Relaxed structures: Cmc21 Ca3Ti2O7(100) on Fm-3m MgS(100)

1 cell of Ca3Ti2O7(100) on 2 of MgS(100), with [001] along [001]; the film is strained by −4.1% and −4.7% in the plane and +4.5% along its normal. The learned potential PET-MAD placed the film on the substrate, for up to three pairs of terminations. DFT then relaxed up to 6 Å on each side of the interface, with the rest of the substrate held and the rest of the film rigid, and the same atoms of each slab alone.

The interface (12 Ca, 14 Mg, 28 O, 14 S and 8 Ti atoms), relaxed in r2SCAN+rVV10:
76
Lattice="3.6629 3.6629 0 -3.6629 3.6629 0 0 0 50.4" pbc="T T F"
S -1.833 5.491 7.187
S 1.83 5.491 7.187
Mg -0.003 3.662 7.37
Mg 3.66 3.662 7.37
Mg 1.831 1.831 9.798
Mg 1.831 5.494 9.798
S -0.001 3.66 9.878
S -0.001 7.323 9.878
Mg 0 0 12.442
S -1.831 1.832 12.442
S 1.831 1.831 12.442
Mg 0 3.663 12.442
S 0 0 15.032
Mg -1.831 1.831 15.032
Mg 1.831 1.831 15.032
S 0 3.663 15.032
Mg 0 0 17.622
S -1.831 1.831 17.622
S 1.831 1.831 17.622
Mg 0 3.663 17.622
S -0.002 0.005 20.24
Mg -1.834 1.836 20.182
S 0.005 3.66 20.24
Mg -1.827 5.492 20.182
S -1.845 1.846 22.738
S -1.816 5.481 22.738
Mg -0.011 0.023 22.961
Mg 0.022 3.652 22.96
O 0.064 3.575 25.151
O 3.575 3.727 25.151
Ca -1.742 1.869 25.367
Ca 1.871 1.922 25.367
Ti -3.646 3.662 27.149
Ti -0.001 3.678 27.149
O -1.825 4.124 27.078
O 0.459 5.502 27.078
O -0.432 1.839 27.317
O 1.839 3.233 27.317
O -3.469 3.552 29.154
O -0.112 3.856 29.153
Ca -1.907 5.415 29.159
Ca 1.751 5.41 29.158
O -0.426 1.843 30.942
O 1.839 3.25 30.94
Ti -3.642 3.672 31.145
Ti 0.01 3.67 31.144
O -1.824 4.108 31.3
O 0.426 5.506 31.308
Ca -1.716 1.912 33.007
Ca 1.927 1.95 33.007
O 0.115 3.499 33.14
O 3.501 3.789 33.142
O -1.717 5.332 35.304
O 1.669 5.622 35.303
Ca -3.546 3.743 35.436
Ca 0.096 3.781 35.437
O 0.009 2.276 37.142
O 2.259 3.675 37.136
Ti -1.811 1.84 37.297
Ti -1.821 5.501 37.298
O -2.256 3.675 37.504
O 0.008 5.083 37.504
O -1.62 1.718 39.28
O 1.718 2.044 39.281
Ca -0.073 3.575 39.276
Ca 3.575 3.575 39.277
O -2.296 3.669 41.104
O 0.005 5.034 41.104
Ti -1.811 1.838 41.295
Ti 1.841 1.843 41.294
O 0.005 2.313 41.411
O 2.307 3.669 41.414
Ca -3.517 3.708 43.097
Ca 0.058 3.804 43.097
O -1.742 5.33 43.241
O 1.668 5.586 43.242

The strained slab of Cmc21 Ca3Ti2O7(100) alone (12 Ca, 28 O and 8 Ti atoms), relaxed in r2SCAN+rVV10:
48
Lattice="3.6629 3.6629 0 -3.6629 3.6629 0 0 0 32" pbc="T T F"
O 0.093 3.52 6.971
O 3.52 3.756 6.971
Ca -1.692 1.881 7.119
Ca 1.887 1.97 7.12
O -1.819 4.161 8.815
O 0.495 5.507 8.814
Ti -3.638 3.675 8.922
Ti 0.012 3.684 8.921
O -0.464 1.844 9.102
O 1.844 3.203 9.102
O -3.453 3.554 10.933
O -0.11 3.872 10.932
Ca -1.902 5.416 10.943
Ca 1.752 5.413 10.942
O -0.421 1.849 12.721
O 1.845 3.256 12.72
Ti -3.636 3.678 12.925
Ti 0.016 3.676 12.923
O -1.818 4.113 13.079
O 0.431 5.512 13.088
Ca -1.711 1.918 14.787
Ca 1.933 1.955 14.786
O 0.12 3.505 14.919
O 3.507 3.795 14.922
O -1.712 5.338 17.083
O 1.675 5.628 17.082
Ca -3.541 3.749 17.216
Ca 0.101 3.787 17.216
O 0.014 2.282 18.922
O 2.264 3.681 18.915
Ti -1.806 1.846 19.077
Ti -1.815 5.507 19.077
O -2.25 3.681 19.283
O 0.014 5.089 19.284
O -1.615 1.724 21.06
O 1.723 2.05 21.061
Ca -0.067 3.581 21.055
Ca 3.581 3.581 21.056
O -2.291 3.675 22.883
O 0.011 5.04 22.884
Ti -1.805 1.843 23.074
Ti 1.846 1.849 23.073
O 0.01 2.319 23.19
O 2.313 3.675 23.194
Ca -3.512 3.714 24.877
Ca 0.063 3.81 24.876
O -1.736 5.336 25.02
O 1.674 5.592 25.021
